Relaxed surfaces of Bi2PtAuO7 (Imma)

Miller indices refer to the conventional cell with roughly a = 7.5 Å, b = 7.4 Å, c = 10.5 Å. A slab's termination, or an adsorbate's site, needn't be the most stable one. Unless it was free, the lattice is the bulk crystal's, which may come from another functional.

A (011) slab (4 Au, 8 Bi, 28 O and 4 Pt atoms, net moment 2.3 μB), relaxed in r2SCAN with the first 18 atoms held:
44
Lattice="7.4464 0 0 -3.7272 6.4465 0 0 0 25.1479" pbc="T T F"
Bi 1.895 1.055 10.802
Bi 5.618 1.055 10.802
Pt 0.031 4.278 10.802
Bi 3.754 4.278 10.802
O 3.75 2.133 11.555
O 0.058 2.506 11.756
O 1.579 5.142 11.756
O -1.482 5.151 11.844
O 1.622 0.821 13.304
O 5.909 0.887 13.311
O 3.82 4.631 13.304
Au 0.041 2.124 13.839
Bi 3.764 2.124 13.839
Pt -1.822 5.348 13.839
Au 1.901 5.348 13.839
O -1.54 3.428 14.374
O 1.62 3.362 14.367
O -0.019 6.064 14.374
O -0.119 2.643 7.245
O 1.371 5.227 7.245
O -1.714 5.285 7.215
Au 3.59 0.089 7.623
Au 5.439 3.294 7.623
Bi -3.672 6.415 7.56
Pt 1.599 3.374 7.834
O 2.02 1.35 8.179
O 5.099 1.354 8.182
O 3.562 4.022 8.179
O -3.705 6.434 9.684
O 1.549 3.402 9.799
O -1.556 3.393 10.017
O 0.003 6.095 10.017
O 0.08 1.79 15.816
O -2.127 5.523 15.79
O 2.209 5.481 15.816
O 3.665 2.181 16.039
Pt -3.694 6.427 16.747
Bi 3.591 0.005 16.884
Bi 1.81 3.252 16.862
Bi 5.512 3.334 16.884
O -0.077 4.341 17.446
O 1.581 0.813 17.673
O 6.004 0.832 17.669
O 3.807 4.671 17.673

A (001) slab (4 Au, 8 Bi, 28 O and 4 Pt atoms, net moment 0.4 μB), relaxed in r2SCAN with the first 18 atoms held:
44
Lattice="7.4307 0 0 0 7.4424 0 0 0 25.0047" pbc="T T F"
O 5.573 0 10.694
O 0.256 1.522 11.159
O 3.459 1.522 11.159
O 5.573 3.721 11.196
O 0.256 5.921 11.159
O 3.459 5.921 11.159
O 1.858 3.721 11.586
Au 1.858 1.861 12.502
Bi 5.573 1.861 12.502
Au 1.858 5.582 12.502
Bi 5.573 5.582 12.502
O 1.858 0 13.419
O 5.573 0 13.809
O 0.256 2.199 13.846
O 3.459 2.199 13.846
O 0.256 5.243 13.846
O 3.459 5.243 13.846
O 5.573 3.721 14.311
Bi 1.858 6.058 7.501
Au 5.573 1.513 8.243
O 5.573 3.484 8.238
O 1.858 4.115 8.25
O 0.071 1.425 8.493
O 3.644 1.425 8.493
O 3.867 5.973 8.56
O 7.279 5.973 8.56
O 1.858 7.304 9.232
Bi 0.017 3.862 9.599
Bi 3.699 3.862 9.599
Pt 0.052 0.001 9.915
Pt 3.663 0.001 9.915
Pt 0.052 3.722 15.09
Pt 3.663 3.722 15.09
Bi 0.017 0.141 15.405
Bi 3.699 0.141 15.405
O 1.858 3.583 15.773
O 3.867 2.252 16.444
O 7.279 2.252 16.444
O 0.071 5.146 16.511
O 3.644 5.146 16.511
O 1.858 0.394 16.754
Au 5.573 5.235 16.762
O 5.573 7.206 16.766
Bi 1.858 2.337 17.504

A (101) slab (4 Au, 8 Bi, 28 O and 4 Pt atoms, net moment 2 μB), relaxed in r2SCAN with the first 19 atoms held:
44
Lattice="7.4307 0 0 3.7154 6.4533 0 0 0 26.6209" pbc="T T F"
Pt 3.715 2.162 11.322
Pt 7.431 2.162 11.322
Au 5.573 5.388 11.322
Bi 9.288 5.388 11.322
O 0.256 0.228 11.82
O 3.459 0.228 11.82
O 1.858 2.838 11.799
O 3.972 2.34 13.31
O 7.174 2.34 13.31
O 5.573 5.064 13.37
O 9.288 5.383 13.595
Bi 3.715 0.016 14.362
Bi 7.431 0.016 14.362
Au 5.573 3.243 14.362
Bi 9.288 3.243 14.362
O 1.858 1.102 15.128
O 5.573 1.421 15.354
O 3.972 4.145 15.413
O 7.174 4.145 15.413
O 5.825 2.918 7.352
O 1.872 2.757 7.466
O 0.36 0.144 7.572
Bi 7.567 4.003 8.12
Bi 5.931 1.011 8.259
Bi 3.731 3.993 8.308
Au 1.972 0.964 8.414
O 9.409 5.013 9.123
O 3.536 1.901 9.328
O 7.472 2.179 9.349
O 5.835 5.628 9.325
O 4.025 4.055 10.738
O 5.581 1.453 10.894
O 7.2 4.123 10.994
O 9.219 3.458 16.919
O 7.686 6.159 16.988
O 10.78 6.184 16.951
Pt 7.295 4.139 17.343
Pt 3.676 4.226 17.394
Bi 1.968 1.087 17.456
Au 5.538 0.966 17.552
O 3.933 2.224 17.733
O 5.525 4.924 17.74
O 7.056 2.281 17.93
O 3.14 4.457 19.141

A (100) slab (6 Au, 12 Bi, 42 O and 6 Pt atoms, net moment 1.9 μB), relaxed in r2SCAN with the first 32 atoms held:
66
Lattice="7.4307 0 0 0 10.5447 0 0 0 25.6236" pbc="T T F"
Bi 0 0 10.951
Bi 3.715 0 10.951
O 5.573 1.329 10.951
O 1.858 1.72 10.951
O 5.573 4.445 10.951
Pt 0 5.272 10.951
Pt 3.715 5.272 10.951
O 1.858 6.1 10.951
O 5.573 8.825 10.951
O 1.858 9.215 10.951
O 0.256 3.98 12.473
O 3.459 3.98 12.473
O 3.972 6.565 12.473
O 7.174 6.565 12.473
Au 1.858 2.636 12.812
Bi 5.573 2.636 12.812
Bi 1.858 7.908 12.812
Au 5.573 7.908 12.812
O 0.256 1.293 13.151
O 3.459 1.293 13.151
O 3.972 9.252 13.151
O 7.174 9.252 13.151
Pt 0 0 14.672
Pt 3.715 0 14.672
O 5.573 0.828 14.672
O 1.858 3.552 14.672
O 5.573 3.943 14.672
Bi 0 5.272 14.672
Bi 3.715 5.272 14.672
O 1.858 6.602 14.672
O 5.573 6.992 14.672
O 1.858 9.717 14.672
O 1.858 3.674 7.452
O 5.573 6.871 7.452
Bi 0 5.272 7.567
Bi 3.715 5.272 7.567
O 5.573 3.853 7.711
O 1.858 6.691 7.711
Bi 5.573 1.959 8.598
Bi 1.858 8.585 8.598
O 0.381 1.422 8.879
O 3.334 1.422 8.879
O 4.097 9.123 8.879
O 7.05 9.123 8.879
Au 1.858 2.737 9.194
Au 5.573 7.808 9.194
O 0.291 4.022 9.461
O 3.424 4.022 9.461
O 4.006 6.523 9.461
O 7.14 6.523 9.461
O 0.241 1.366 16.079
O 3.474 1.366 16.079
O 3.956 9.179 16.079
O 7.19 9.179 16.079
Bi 5.573 2.437 16.571
Bi 1.858 8.108 16.571
Au 1.858 2.339 16.816
Au 5.573 8.206 16.816
O 0.328 3.353 17.601
O 3.387 3.353 17.601
O 5.573 4.607 17.574
Pt 0 5.272 17.579
Pt 3.715 5.272 17.579
O 1.858 5.938 17.574
O 4.044 7.192 17.601
O 7.102 7.192 17.601
